Relaxed surfaces of HgIn4Te3 (P-3m1)

Miller indices refer to the conventional cell with roughly a = 4.3 Å, c = 16.6 Å. A slab's termination, or an adsorbate's site, needn't be the most stable one. Unless it was free, the lattice is the bulk crystal's, which may come from another functional.

A (0001) slab (1 Hg, 4 In and 3 Te atoms), relaxed in r2SCAN+rVV10 with the first 2 atoms held:
8
Lattice="4.3835 0 0 -2.1918 3.7962 0 0 0 28.5522" pbc="T T F"
Te 2.192 1.265 13.098
In 0 0 14.515
In 2.192 1.265 7.171
Te 0 0 9.005
In 0 2.531 10.815
Hg 0 0 17.251
In 0 0 19.974
Te 0 2.531 21.317

A (10-13) slab (8 Hg, 32 In and 24 Te atoms), relaxed in r2SCAN+rVV10 with the first 26 atoms held:
64
Lattice="4.3835 0 0 0 40.1827 0 0 0 26.887" pbc="T T F"
In 2.192 1.753 11.384
In 0 21.844 11.384
Te 0 8.789 11.617
Te 2.192 28.88 11.617
Hg 0 13.636 11.88
Hg 2.192 33.727 11.88
Te 0 18.482 12.143
Te 2.192 38.574 12.143
In 0 5.427 12.376
In 2.192 25.518 12.376
Te 0 2.514 13.444
In 0 15.881 13.425
Te 2.192 22.605 13.444
In 2.192 35.973 13.425
In 2.192 9.238 13.462
In 0 29.33 13.462
In 2.192 19.693 14.511
In 0 39.784 14.511
Te 2.192 6.637 14.744
Te 0 26.728 14.744
Hg 2.192 11.484 15.007
Hg 0 31.575 15.007
Te 2.192 16.331 15.27
Te 0 36.422 15.27
In 2.192 3.275 15.503
In 0 23.366 15.503
In 0 21.963 7.282
Te 0 7.425 7.421
In 2.192 2.422 7.678
In 0 4.621 8.098
In 2.192 24.238 8.253
Te 0 31.299 8.546
Te 2.192 11.075 8.577
In 2.192 8.162 9.157
In 0 28.217 9.221
Te 2.192 21.062 9.281
Te 0 0.903 9.531
In 2.192 18.049 10.047
In 0 38.108 10.054
Te 2.192 4.635 10.274
In 0 11.402 10.346
Te 0 24.766 10.294
In 2.192 31.517 10.311
Hg 0 35.162 10.443
Hg 2.192 15.103 10.47
Hg 0 10.016 16.417
Hg 2.192 30.14 16.444
In 2.192 13.717 16.541
Te 2.192 0.353 16.593
Te 0 20.485 16.613
In 0 33.785 16.576
In 0 7.07 16.84
In 2.192 27.195 16.833
Te 2.192 24.216 17.356
Te 0 4.058 17.606
In 0 16.957 17.73
In 2.192 37.085 17.666
Te 0 14.044 18.31
Te 2.192 34.004 18.341
In 0 0.881 18.634
In 2.192 20.499 18.789
In 0 22.698 19.209
Te 2.192 17.694 19.466
In 2.192 3.156 19.605

A (10-11) slab (6 Hg, 24 In and 18 Te atoms), relaxed in r2SCAN+rVV10 with the first 18 atoms held:
48
Lattice="4.3835 0 0 0 33.963 0 0 0 25.4405" pbc="T T F"
Hg 0 16.133 10.87
Hg 2.192 33.114 10.87
In 0 5.752 11.086
In 2.192 22.733 11.086
In 2.192 1.808 11.479
In 0 18.79 11.479
Te 0 11.53 12.411
Te 2.192 28.512 12.411
Te 2.192 7.218 12.72
Te 0 24.199 12.72
Te 0 2.905 13.029
Te 2.192 19.887 13.029
In 2.192 12.627 13.961
In 0 29.609 13.961
In 0 8.684 14.355
In 2.192 25.665 14.355
Hg 2.192 15.284 14.57
Hg 0 32.266 14.57
In 2.192 20.965 7.252
In 0 3.1 7.379
In 0 23.551 7.435
In 2.192 6.463 7.451
Te 0 29.506 8.702
Te 2.192 12.372 8.784
Hg 0 0.474 8.959
Te 0 7.986 8.99
Te 2.192 24.936 8.966
Te 2.192 3.846 9.424
Te 0 20.929 9.491
In 0 13.427 10.209
In 2.192 30.437 10.181
In 2.192 9.615 10.547
In 0 26.684 10.512
In 2.192 4.82 14.894
In 0 21.714 14.928
In 0 1.008 15.232
In 2.192 17.961 15.26
Te 0 27.469 15.949
Te 2.192 10.589 16.016
Te 0 6.45 16.451
Hg 0 13.962 16.481
Te 2.192 23.463 16.475
Te 2.192 2.064 16.656
Te 0 18.893 16.739
In 2.192 7.973 17.989
In 0 24.847 18.006
In 0 11.335 18.062
In 2.192 27.434 18.189

A (10-11) slab (3 Hg, 12 In and 9 Te atoms), relaxed in r2SCAN+rVV10 with the first 10 atoms held:
24
Lattice="4.3835 0 0 2.1918 16.9815 0 0 0 25.2249" pbc="T T F"
In 2.192 9.533 10.655
Hg 4.384 16.133 10.87
In 4.384 5.752 11.086
In 2.192 1.808 11.479
Te 4.384 11.53 12.411
Te 2.192 7.218 12.72
Te 4.384 2.905 13.029
In 2.192 12.627 13.961
In 4.384 8.684 14.355
Hg 2.192 15.284 14.57
In 4.384 3.144 7.38
In 2.192 6.471 7.471
Te 2.192 12.401 8.782
Hg 4.384 0.524 8.973
Te 4.384 7.986 9.009
Te 2.192 3.864 9.445
In 4.384 13.441 10.185
In 2.192 4.721 14.888
In 4.384 0.998 15.24
Te 2.192 10.513 15.988
Te 4.384 6.436 16.425
Te 2.192 2.015 16.69
In 2.192 7.835 17.976
In 4.384 10.438 18.199

A (30-31) slab (9 Hg, 36 In and 27 Te atoms), relaxed in r2SCAN+rVV10 with the first 26 atoms held:
72
Lattice="4.3835 0 0 2.1918 49.8001 0 0 0 25.4878" pbc="T T F"
In 4.384 46.793 10.747
Hg 4.384 49.511 10.955
In 2.192 2.428 11.163
Te 2.192 37.04 11.271
In 4.384 22.773 11.449
Te 2.192 7.962 11.586
In 2.192 42.952 11.723
Te 4.384 28.684 11.901
In 2.192 13.496 12.009
Hg 2.192 16.214 12.217
In 2.192 18.932 12.425
Te 4.384 3.744 12.533
In 4.384 39.277 12.711
Te 2.192 24.466 12.848
In 4.384 9.655 12.985
Te 4.384 45.188 13.163
In 2.192 30 13.271
Hg 2.192 32.718 13.479
In 2.192 35.436 13.686
Te 4.384 20.248 13.794
In 2.192 5.98 13.973
Te 2.192 40.97 14.11
In 4.384 26.159 14.246
Te 2.192 11.891 14.425
In 2.192 46.504 14.533
Hg 2.192 49.221 14.74
In 4.384 4.522 6.708
Te 4.384 7.566 7.6
In 2.192 22.848 7.741
Te 4.384 37.714 7.651
In 4.384 11.236 7.825
In 4.384 19.744 8.091
In 4.384 43.612 8.098
Te 2.192 29.052 8.151
In 2.192 9.191 8.796
Hg 4.384 0.688 8.945
Te 2.192 4.177 8.927
Te 4.384 24.595 8.987
In 2.192 39.171 9.068
Te 2.192 45.67 9.245
In 4.384 30.236 9.448
In 4.384 35.797 9.746
Hg 4.384 32.989 9.764
Hg 4.384 17.377 10.091
Te 2.192 20.619 10.1
In 4.384 6.129 10.23
Te 4.384 41.301 10.151
In 2.192 26.486 10.282
Te 4.384 12.213 10.727
In 4.384 2.179 14.956
Te 4.384 36.725 14.965
In 2.192 22.448 15.418
In 4.384 42.781 15.465
Te 4.384 7.643 15.552
Te 2.192 28.314 15.595
Hg 4.384 31.57 15.601
Hg 4.384 15.944 15.932
In 4.384 13.133 15.951
In 4.384 18.696 16.249
Te 2.192 3.301 16.464
In 2.192 9.756 16.616
Te 4.384 24.342 16.709
Te 2.192 44.692 16.737
In 2.192 39.679 16.866
Te 2.192 19.882 17.546
In 4.384 5.347 17.62
In 4.384 29.199 17.597
In 4.384 37.657 17.881
Te 4.384 11.201 18.04
In 2.192 26.087 17.961
Te 4.384 41.304 18.066
In 4.384 44.327 18.971

A (10-12) slab (3 Hg, 12 In and 9 Te atoms), relaxed in r2SCAN+rVV10 with the first 8 atoms held:
24
Lattice="4.3835 0 0 0 18.21 0 0 0 24.1181" pbc="T T F"
Te 2.192 5.939 10.621
Hg 0 15.044 10.621
Te 0 10.225 11.194
In 0 17.522 11.757
In 2.192 3.253 12.173
In 0 7.043 12.519
In 2.192 10.984 12.935
Te 2.192 0.071 13.498
Te 0 7.891 7.362
Te 2.192 11.801 7.843
In 2.192 2.775 8.184
In 0 5.226 8.622
In 2.192 8.927 8.922
Hg 2.192 16.938 9.194
In 0 12.546 9.46
Te 0 1.794 10.279
Hg 2.192 13.572 13.846
Te 0 4.445 14.213
Te 2.192 8.606 14.592
In 2.192 15.923 15.22
In 0 1.091 15.745
In 2.192 5.599 15.942
In 0 8.076 16.709
Te 0 16.386 16.937

A (21-31) slab (8 Hg, 32 In and 24 Te atoms), relaxed in r2SCAN+rVV10 with the first 24 atoms held:
64
Lattice="11.5977 0 0 4.142 16.6138 0 0 0 25.6926" pbc="T T F"
Te 3.314 7.997 10.744
Te 5.799 3.837 10.863
In 14.911 13.527 11.223
In 5.799 9.744 11.375
In 8.284 6.127 11.542
Hg 14.911 16.242 11.458
In 10.769 2.344 11.694
Te 8.284 12.033 12.054
Te 10.769 7.873 12.173
Te 1.657 3.713 12.293
In 10.769 13.403 12.653
In 13.255 9.62 12.805
Hg 10.769 16.118 12.888
In 4.142 6.003 12.971
In 6.627 2.22 13.123
Te 4.142 11.909 13.483
Te 6.627 7.749 13.603
Te 9.112 3.589 13.722
In 6.627 13.279 14.082
In 9.112 9.496 14.234
Hg 6.627 15.994 14.317
In 11.598 5.879 14.401
In 2.485 2.096 14.553
Te 11.598 11.785 14.913
In 8.976 6.307 7.348
In 11.548 2.416 7.421
Te 11.522 8.002 7.85
Te 2.384 4.01 8.147
Te 9.239 11.846 8.125
In 7.429 2.531 8.616
In 13.937 10.038 8.559
In 4.85 6.151 8.686
In 10.833 14.196 8.921
Hg 4.947 16.571 8.988
Te 4.913 12.302 9.223
Te 7.374 8.098 9.313
Te 9.937 4.035 9.492
In 9.894 9.438 9.729
In 7.441 13.456 9.695
In 12.468 6.104 9.972
Hg 7.804 16.202 10.122
Hg 7.961 0.129 10.26
In 3.329 2.388 10.295
Te 12.451 12.198 10.58
Te 4.943 3.436 15.176
Te 2.456 7.733 15.21
In 14.037 13.218 15.474
Hg 13.878 16.016 15.691
In 4.952 9.553 15.835
Hg 10.658 15.708 15.823
In 9.918 2.162 16.082
In 7.511 6.22 16.068
Te 10.03 7.538 16.447
Te 7.485 11.712 16.363
Te 12.44 3.406 16.482
In 12.488 9.609 17.172
In 10.047 13.127 17.191
In 5.429 13.849 17.225
In 3.494 5.631 17.262
In 6.132 1.691 17.357
Te 8.155 3.822 17.649
Te 3.434 11.652 17.651
Te 5.917 7.669 17.955
In 8.477 9.373 18.411

A (12-32) slab (8 Hg, 32 In and 24 Te atoms), relaxed in r2SCAN+rVV10 with the first 26 atoms held:
64
Lattice="11.5977 0 0 3.3136 16.7986 0 0 0 25.1675" pbc="T T F"
Hg 3.314 0.49 10.463
Te 10.769 8.89 10.463
In 13.255 10.739 10.628
Te 4.142 13.126 10.699
In 6.627 14.603 10.929
In 10.769 3.421 11.411
Te 1.657 4.898 11.641
In 4.142 7.285 11.712
Hg 10.769 0.735 11.877
Te 6.627 9.135 11.877
In 9.112 10.984 12.042
Te 11.598 13.371 12.113
In 14.083 14.848 12.343
In 6.627 3.666 12.825
Te 9.112 5.143 13.054
In 11.598 7.53 13.126
Hg 6.627 0.98 13.291
Te 2.485 9.38 13.291
In 4.97 11.23 13.455
Te 7.456 13.616 13.527
In 9.941 15.093 13.756
In 2.485 3.911 14.239
Te 4.97 5.388 14.468
In 7.456 7.775 14.54
Hg 2.485 1.226 14.704
Te 9.941 9.625 14.704
In 11.644 2.551 7.337
Te 2.516 4.158 7.435
In 4.989 6.495 7.689
Te 7.515 8.274 7.752
In 9.83 10.438 7.926
Te 12.382 12.397 8.181
In 7.627 2.511 8.809
Te 9.911 4.555 8.9
In 12.606 6.548 8.917
Te 3.34 8.787 9.003
In 13.799 14.811 8.991
In 5.965 10.238 9.236
Te 7.945 12.702 9.182
Hg 0.588 0.457 9.265
In 10.456 14.294 9.416
In 3.358 3.202 9.948
Te 5.882 4.677 10.206
In 8.367 6.978 10.286
Hg 7.934 0.138 10.635
Hg 9.462 1.578 14.532
In 12.344 11.536 14.882
Te 3.23 13.837 14.961
In 5.754 15.313 15.22
In 10.254 4.221 15.752
Hg 5.211 1.259 15.903
In 3.147 8.276 15.932
Te 1.167 5.812 15.985
In 6.911 3.703 16.176
Te 5.773 9.727 16.165
In 8.104 11.967 16.251
Te 10.799 13.959 16.268
In 13.083 16.003 16.358
Te 8.328 6.118 16.987
In 10.88 8.077 17.242
Te 13.195 10.241 17.415
In 4.124 12.019 17.479
Te 6.597 14.356 17.732
In 9.066 15.963 17.831

A (01-13) slab (4 Hg, 16 In and 12 Te atoms), relaxed in r2SCAN+rVV10 with the first 9 atoms held:
32
Lattice="4.3835 0 0 -2.1918 20.0914 0 0 0 26.8564" pbc="T T F"
Hg 2.192 2.152 11.842
Te 2.192 18.114 13.148
In 0 6.549 13.425
In 0 11.078 13.381
Te 2.192 13.274 13.406
In 0 15.469 13.432
In 0 19.998 13.388
Te 2.192 8.433 13.665
Hg 0 4.304 14.97
Te 2.192 3.58 7.802
In -0.001 2.44 9.294
Hg 2.19 19.807 9.584
Te -0.02 15.416 9.945
Te -0.014 10.846 10.108
In 2.182 13.044 10.344
In 2.171 17.181 10.308
In 2.183 4.578 10.545
Te -0.013 6.507 10.502
In 2.183 8.898 10.629
Te 2.193 0.098 16.271
In 0.001 2.039 16.478
Hg 2.194 5.892 16.452
In 2.195 13.098 16.533
Te 0.002 15.519 16.571
In 2.194 17.595 16.611
In 2.194 8.856 16.785
Te 0.003 10.82 16.871
In 2.195 4.635 19.123
Te 0.003 2.529 19.282
In 0.002 20.04 19.432
Te 2.194 17.852 19.641
In 0.001 15.64 19.704
